Relaxed structures: NaGaGeS4

In NaGaGeS4, a fraction x of the S atoms was replaced by Se. Every composition used one cell of 7 atoms with 4 of these sites, and the atoms and the lattice relaxed.

NaGaGeS4 (I-4), relaxed in LDA (VASP):
{"group": "I-4", "cell": {"a": 6.105, "c": 8.519}, "sites": [["Ga", "2b", 0, 0, 0.5], ["Ge", "2d", 0, 0.5, 0.75], ["Na", "2a", 0, 0, 0], ["S", "8g", 0.2022, 0.2393, 0.6408]]}

NaGaGeS4 (I-4), relaxed in vdW-DF3-opt2 (Quantum ESPRESSO):
{"group": "I-4", "cell": {"a": 6.184, "c": 8.691}, "sites": [["Ga", "2b", 0, 0, 0.5], ["Ge", "2d", 0, 0.5, 0.75], ["Na", "2a", 0, 0, 0], ["S", "8g", 0.2017, 0.2396, 0.6408]]}

NaGaGeS4 (I-4), relaxed in SCAN (VASP):
{"group": "I-4", "cell": {"a": 6.182, "c": 8.771}, "sites": [["Ga", "2b", 0, 0, 0.5], ["Ge", "2d", 0, 0.5, 0.75], ["Na", "2a", 0, 0, 0], ["S", "8g", 0.1966, 0.2432, 0.6373]]}

NaGaGeS4 (I-4), relaxed in B3LYP (our DFT code):
{"group": "I-4", "cell": {"a": 6.24, "c": 9.267}, "sites": [["Ga", "2b", 0, 0, 0.5], ["Ge", "2d", 0, 0.5, 0.75], ["Na", "2a", 0, 0, 0], ["S", "8g", 0.1907, 0.2479, 0.634]]}

NaGaGeS4 (I-4), relaxed in HSE06 (VASP):
{"group": "I-4", "cell": {"a": 6.193, "c": 8.919}, "sites": [["Ga", "2b", 0, 0, 0.5], ["Ge", "2d", 0, 0.5, 0.75], ["Na", "2a", 0, 0, 0], ["S", "8g", 0.1921, 0.2458, 0.6364]]}

NaGaGeSeS3 (P1), relaxed in PBEsol (our DFT code):
7
Lattice="-3.2099 3.012 4.4584 3.084 -3.0291 4.3827 3.2967 3.1164 -4.4701" pbc="T T T"
Na 3.339 3.053 -4.201
S 1.685 4.34 -1.276
Ga 3.208 3.131 -0.079
S 1.977 1.652 1.141
Ge 3.184 0.066 2.141
Se 1.469 -1.276 3.087
S 1.169 1.497 5.576

NaGaGeSeS3 (P1), relaxed in B3LYP (our DFT code):
7
Lattice="-3.2626 3.0776 4.7421 3.129 -3.1029 4.6623 3.2938 3.133 -4.7605" pbc="T T T"
Na 3.332 3.075 -4.569
S 1.629 4.334 -1.287
S 2.021 1.604 1.185
Ge 3.204 0.034 2.276
Se 1.5 -1.267 3.335
Ga -0.087 0.01 4.686
S 1.126 1.555 5.906

NaGaGeSeS3 (P1), relaxed in HSE06 (VASP):
7
Lattice="-3.2265 3.0359 4.5681 3.0916 -3.0503 4.4825 3.291 3.1147 -4.5785" pbc="T T T"
Na 3.328 3.048 -4.338
S 1.651 4.316 -1.275
S 2.004 1.617 1.142
Ge 3.185 0.056 2.186
Se 1.488 -1.247 3.188
Ga -0.092 0.018 4.502
S 1.129 1.529 5.7

NaGaGeSe2S2 (C2), relaxed in PBEsol (our DFT code):
{"group": "C2", "cell": {"a": 8.717, "b": 9.007, "c": 6.069, "beta": 131.59}, "sites": [["Ga", "2a", 0, 0.4945, 0], ["Ge", "2b", 0, 0.7443, 0.5], ["Na", "2a", 0, 0.0528, 0], ["S", "4c", 0.1884, 0.6273, 0.4266], ["Se", "4c", 0.246, 0.3518, 0.0269]]}

NaGaGeSe2S2 (C2), relaxed in LDA (VASP):
{"group": "C2", "cell": {"a": 8.541, "b": 8.869, "c": 5.966, "beta": 131.24}, "sites": [["Ga", "2a", 0, 0.4939, 0], ["Ge", "2b", 0, 0.7448, 0.5], ["Na", "2a", 0, 0.0554, 0], ["S", "4c", 0.1933, 0.6273, 0.4285], ["Se", "4c", 0.246, 0.3506, 0.0203]]}

NaGaGeSe2S2 (C2), relaxed in vdW-DF3-opt2 (Quantum ESPRESSO):
{"group": "C2", "cell": {"a": 8.675, "b": 9.024, "c": 6.056, "beta": 131.5}, "sites": [["Ga", "2a", 0, 0.4944, 0], ["Ge", "2b", 0, 0.7451, 0.5], ["Na", "2a", 0, 0.0509, 0], ["S", "4c", 0.1929, 0.6285, 0.429], ["Se", "4c", 0.2453, 0.3513, 0.0223]]}

NaGaGeSe2S2 (C2), relaxed in SCAN (VASP):
{"group": "C2", "cell": {"a": 8.738, "b": 9.062, "c": 6.112, "beta": 131.86}, "sites": [["Ga", "2a", 0, 0.497, 0], ["Ge", "2b", 0, 0.7445, 0.5], ["Na", "2a", 0, 0.05, 0], ["S", "4c", 0.1878, 0.6254, 0.4291], ["Se", "4c", 0.2468, 0.3538, 0.0308]]}

NaGaGeSe2S2 (C2), relaxed in B3LYP (our DFT code):
{"group": "C2", "cell": {"a": 8.963, "b": 9.545, "c": 6.184, "beta": 132.8}, "sites": [["Ga", "2a", 0, 0.497, 0], ["Ge", "2b", 0, 0.7445, 0.5], ["Na", "2a", 0, 0.0371, 0], ["S", "4c", 0.1816, 0.627, 0.4291], ["Se", "4c", 0.2462, 0.3587, 0.0363]]}

NaGaGeSe2S2 (C2), relaxed in HSE06 (VASP):
{"group": "C2", "cell": {"a": 8.798, "b": 9.175, "c": 6.111, "beta": 132.11}, "sites": [["Ga", "2a", 0, 0.4959, 0], ["Ge", "2b", 0, 0.7439, 0.5], ["Na", "2a", 0, 0.0472, 0], ["S", "4c", 0.1835, 0.6265, 0.4272], ["Se", "4c", 0.2474, 0.355, 0.0351]]}

NaGaGeSe3S (P1), relaxed in PBEsol (our DFT code):
7
Lattice="-3.2299 3.3003 4.5388 3.1458 -3.3296 4.5007 3.1239 3.225 -4.5599" pbc="T T T"
S 1.562 4.482 -1.196
Ga 3.051 3.23 -0.004
Se 1.778 1.675 1.327
Ge 3.136 -0.042 2.259
Se 1.429 -1.348 3.255
Se 1.257 1.575 5.804
Na -0.022 -0.059 8.745

NaGaGeSe3S (P1), relaxed in B3LYP (our DFT code):
7
Lattice="-3.2524 3.2773 4.8675 3.1426 -3.312 4.8122 3.2287 3.2876 -4.8923" pbc="T T T"
S 1.586 4.494 -1.264
Ga 3.148 3.291 -0.038
Se 1.88 1.693 1.322
Ge 3.184 0.001 2.406
Se 1.492 -1.292 3.503
Se 1.231 1.612 6.149
Na -0.062 -0.079 9.504

NaGaGeSe3S (P1), relaxed in HSE06 (VASP):
7
Lattice="-3.239 3.2863 4.6713 3.1408 -3.3141 4.621 3.1734 3.249 -4.6911" pbc="T T T"
S 1.565 4.466 -1.219
Ga 3.095 3.257 -0.022
Se 1.843 1.671 1.309
Ge 3.158 -0.019 2.318
Se 1.472 -1.298 3.364
Se 1.222 1.601 5.933
Na -0.047 -0.068 9.054

NaGaGeSe4 (I-4), relaxed in r2SCAN (our DFT code):
{"group": "I-4", "cell": {"a": 6.502, "c": 9.262}, "sites": [["Ga", "2b", 0, 0, 0.5], ["Ge", "2d", 0, 0.5, 0.75], ["Na", "2a", 0, 0, 0], ["Se", "8g", 0.2013, 0.2401, 0.639]]}

NaGaGeSe4 (I-4), relaxed in PBEsol (our DFT code):
{"group": "I-4", "cell": {"a": 6.473, "c": 9.127}, "sites": [["Ga", "2b", 0, 0, 0.5], ["Ge", "2d", 0, 0.5, 0.75], ["Na", "2a", 0, 0, 0], ["Se", "8g", 0.2053, 0.2363, 0.6424]]}

NaGaGeSe4 (I-4), relaxed in LDA (VASP):
{"group": "I-4", "cell": {"a": 6.372, "c": 8.971}, "sites": [["Ga", "2b", 0, 0, 0.5], ["Ge", "2d", 0, 0.5, 0.75], ["Na", "2a", 0, 0, 0], ["Se", "8g", 0.211, 0.2339, 0.6438]]}

NaGaGeSe4 (I-4), relaxed in vdW-DF3-opt2 (Quantum ESPRESSO):
{"group": "I-4", "cell": {"a": 6.443, "c": 9.156}, "sites": [["Ga", "2b", 0, 0, 0.5], ["Ge", "2d", 0, 0.5, 0.75], ["Na", "2a", 0, 0, 0], ["Se", "8g", 0.2096, 0.2351, 0.6429]]}

NaGaGeSe4 (I-4), relaxed in SCAN (VASP):
{"group": "I-4", "cell": {"a": 6.494, "c": 9.266}, "sites": [["Ga", "2b", 0, 0, 0.5], ["Ge", "2d", 0, 0.5, 0.75], ["Na", "2a", 0, 0, 0], ["Se", "8g", 0.2024, 0.2398, 0.6389]]}

NaGaGeSe4 (I-4), relaxed in B3LYP (our DFT code):
{"group": "I-4", "cell": {"a": 6.539, "c": 9.83}, "sites": [["Ga", "2b", 0, 0, 0.5], ["Ge", "2d", 0, 0.5, 0.75], ["Na", "2a", 0, 0, 0], ["Se", "8g", 0.1983, 0.2436, 0.636]]}

NaGaGeSe4 (I-4), relaxed in HSE06 (VASP):
{"group": "I-4", "cell": {"a": 6.494, "c": 9.407}, "sites": [["Ga", "2b", 0, 0, 0.5], ["Ge", "2d", 0, 0.5, 0.75], ["Na", "2a", 0, 0, 0], ["Se", "8g", 0.1993, 0.2415, 0.6385]]}
